Relaxed structures from a DFT study of these cases:
- SiHCl3 adsorbed on amorphous Si3N4 with 4.3 NH2 and 4.3 NH per nm²
- the reaction N-H* + SiHCl3 → N-SiHCl2* + HCl on amorphous Si3N4 with 4.3 NH2 and 4.3 NH per nm²
- the reaction N-H* + SiHCl3 → N-SiCl3* + H2 on amorphous Si3N4 with 4.3 NH2 and 4.3 NH per nm²

They can include metastable forms and reference structures, such as a clean host or a free molecule. Learned potentials proposed many of the starting structures, and made any amorphous part.

A slab (Cl3H29N46Si32), relaxed in r2SCAN+rVV10 with the first 39 atoms held:
110
Lattice="10.7284 0 0 0.5929 10.8538 0 0 0 27.5" pbc="T T F"
H 2.188 4.547 6
H 5.754 2.33 6.18
H 10.494 4.261 6.169
H 3.997 7.335 6.398
H 6.981 8.052 6.417
H 3.483 2.948 6.589
H 6.258 10.457 6.727
H 5.228 4.859 6.786
Si 1.007 4.577 6.898
H 1.956 8.568 7.009
H 10.335 1.802 7.178
N 3.734 6.919 7.282
Si 5.192 1.868 7.478
N 3.711 2.662 7.536
N 8.811 6.255 7.483
H 2.967 10.382 7.474
N 5.474 0.144 7.553
H 8.732 0.884 7.605
H 11.187 8.916 7.608
N 0.959 6.191 7.706
Si 7.428 7.49 7.714
N 8.138 0.096 7.828
Si 4.791 5.75 7.882
Si 2.231 7.385 7.867
N 10.335 8.554 8.019
N 1.193 3.546 8.275
Si 10.277 6.88 8.401
N 3.258 10.443 8.433
Si 10.619 2.415 8.501
N 6.178 6.616 8.522
Si 6.697 0.455 8.707
N 6.376 2.136 8.839
Si 2.889 3.427 8.774
Si 9.291 9.658 8.783
Si 8.696 4.95 8.914
N 7.897 8.588 8.904
N 9.094 3.269 8.985
N 3.942 4.813 9.137
N 2.371 7.853 9.543
Si 2.269 0.796 9.613
N 0.545 1.136 9.553
Si 3.484 9.259 9.633
Si 7.498 3.034 9.84
N 9.8 5.959 9.783
N 7.273 4.743 9.886
N 3.077 2.265 10.003
N 4.979 8.632 10.007
Si 6.638 8.918 10.04
Si 6.423 6.202 10.217
N 7.101 10.533 10.342
N 9.641 10.526 10.312
Si 3.924 5.095 10.824
N 3.431 10.566 10.809
Si 10.529 0.256 10.877
Si 1.963 7.073 11.111
N 7.036 7.592 11.1
N 5.008 6.289 11.235
N 2.306 5.347 11.297
Si 10.031 5.757 11.441
N 7.803 2.483 11.47
Si 8.421 10.338 11.511
Si 3.675 2.457 11.619
N 4.666 3.793 11.597
Si 4.7 7.942 11.625
N 0.969 9.684 11.603
N 11.099 7.07 11.738
N 10.515 4.123 11.834
N 3.033 8.004 12.138
N 4.747 1.271 12.245
N 10.506 1.362 12.245
Si 9.446 2.776 12.282
Si 4.392 10.705 12.258
Si 1.45 4.283 12.41
Si 10.631 8.584 12.425
N 8.954 8.871 12.368
H 4.937 4.097 12.529
N 8.702 6.026 12.492
Si 6.46 1.791 12.552
N 2.241 2.726 12.596
Si 7.902 7.526 12.557
N 5.261 9.277 12.597
Si 2.136 9.357 12.844
N 7.39 0.399 12.89
Si 1.311 1.385 13.129
H 8.686 5.479 13.339
N 2.938 10.841 13.312
H 5.768 9.123 13.464
H 7.897 10.704 13.734
N 6.284 2.814 13.913
H 6.719 3.724 13.933
N 0.847 8.834 13.875
N 9.172 3.001 13.998
N 1.21 4.965 13.968
N 7.034 7.637 14.043
H 10.975 5.261 14.066
H 6.309 6.956 14.247
H 8.352 2.566 14.411
H 5.382 2.871 14.366
H 9.303 3.914 14.418
Cl 4.082 5.201 14.568
H 0.897 8.173 14.64
H 10.535 2.218 14.735
N 0.742 1.715 14.84
H 7.614 7.748 14.866
H 0.6 0.835 15.333
H 1.37 2.309 15.396
Si 1.984 5.484 15.406
H 2.398 6.83 15.823
Cl 10.569 6.075 16.174
Cl 2.225 3.985 16.852

A slab (H28N46Si31), relaxed in r2SCAN+rVV10 with the first 39 atoms held:
105
Lattice="10.7284 0 0 0.5929 10.8538 0 0 0 27.5" pbc="T T F"
H 2.188 4.547 6
H 5.754 2.33 6.18
H 10.494 4.261 6.169
H 3.997 7.335 6.398
H 6.981 8.052 6.417
H 3.483 2.948 6.589
H 6.258 10.457 6.727
H 5.228 4.859 6.786
Si 1.007 4.577 6.898
H 1.956 8.568 7.009
H 10.335 1.802 7.178
N 3.734 6.919 7.282
Si 5.192 1.868 7.478
N 3.711 2.662 7.536
N 8.811 6.255 7.483
H 2.967 10.382 7.474
N 5.474 0.144 7.553
H 8.732 0.884 7.605
H 11.187 8.916 7.608
N 0.959 6.191 7.706
Si 7.428 7.49 7.714
N 8.138 0.096 7.828
Si 4.791 5.75 7.882
Si 2.231 7.385 7.867
N 10.335 8.554 8.019
N 1.193 3.546 8.275
Si 10.277 6.88 8.401
N 3.258 10.443 8.433
Si 10.619 2.415 8.501
N 6.178 6.616 8.522
Si 6.697 0.455 8.707
N 6.376 2.136 8.839
Si 2.889 3.427 8.774
Si 9.291 9.658 8.783
Si 8.696 4.95 8.914
N 7.897 8.588 8.904
N 9.094 3.269 8.985
N 3.942 4.813 9.137
N 2.371 7.853 9.543
Si 2.26 0.794 9.616
N 0.538 1.137 9.561
Si 3.486 9.261 9.629
Si 7.496 3.029 9.838
N 9.803 5.959 9.787
N 7.274 4.74 9.892
N 3.076 2.26 9.996
N 4.979 8.625 10
Si 6.639 8.916 10.04
Si 6.424 6.199 10.216
N 7.1 10.53 10.344
N 9.643 10.52 10.316
Si 3.915 5.1 10.822
N 3.425 10.558 10.807
Si 10.523 0.268 10.897
Si 1.961 7.07 11.101
N 7.04 7.587 11.096
N 5.012 6.284 11.25
N 2.29 5.348 11.265
Si 10.041 5.743 11.45
N 7.786 2.46 11.458
Si 8.422 10.339 11.511
Si 3.651 2.448 11.621
N 4.629 3.793 11.596
Si 4.696 7.944 11.616
N 0.963 9.684 11.612
N 10.531 4.113 11.832
N 11.108 7.058 11.758
N 3.031 7.993 12.143
N 4.739 1.269 12.237
N 10.478 1.356 12.269
Si 9.433 2.775 12.274
Si 4.377 10.705 12.262
Si 1.469 4.262 12.396
Si 10.634 8.578 12.423
N 8.956 8.864 12.376
Si 6.446 1.776 12.542
H 5.077 4.03 12.474
N 8.731 6.024 12.515
Si 7.919 7.507 12.541
N 2.221 2.693 12.581
N 5.262 9.276 12.587
Si 2.143 9.368 12.839
N 7.383 0.392 12.899
Si 1.267 1.396 13.225
H 8.585 5.321 13.231
N 2.943 10.831 13.316
H 5.759 9.117 13.456
H 7.841 10.67 13.718
N 6.19 2.848 13.848
N 8.999 3.201 13.906
N 1.614 4.989 13.95
N 0.858 8.813 13.877
H 1.313 5.948 14.047
N 7.032 7.631 14.033
H 6.891 3.485 14.188
H 6.38 6.882 14.237
H 8.548 2.445 14.411
H 5.34 2.813 14.385
H 9.843 3.427 14.423
H 0.964 8.144 14.625
H 1.346 4.432 14.748
N 0.777 1.819 14.833
H 7.623 7.766 14.844
H 10.711 1.28 15.156
H 1.524 1.695 15.506
